Relaxed structures: Ti2S2Se

Sheets with different numbers of (0001) layers were taken from layered Ti2S2Se, stacked as in the bulk. Indices refer to the conventional cell of the ordered crystal (P-3m1). Each sheet stands free in vacuum, and its atoms and in-plane lattice relaxed.

A sheet of Ti2S2Se (P-3m1), 1 layer, relaxed in PBE+D3(BJ) (VASP):
5
Lattice="3.6309 0 0 -1.8154 3.1444 0 0 0 19.7218" pbc="T T F"
S 0 2.096 6.487
Ti 0 0 7.52
Se 0 0 9.861
Ti 0 0 12.202
S 1.815 1.048 13.234

A sheet of Ti2S2Se (P-3m1), 2 layers, relaxed in PBE+D3(BJ) (VASP):
10
Lattice="3.6286 0 0 -1.8143 3.1425 0 0 0 29.3348" pbc="T T F"
S 0 2.095 6.473
Ti 0 0 7.507
Se 0 0 9.847
Ti 0 0 12.187
S 1.814 1.047 13.212
S 0 2.095 16.123
Ti 0 0 17.148
Se 0 0 19.487
Ti 0 0 21.828
S 1.814 1.047 22.862
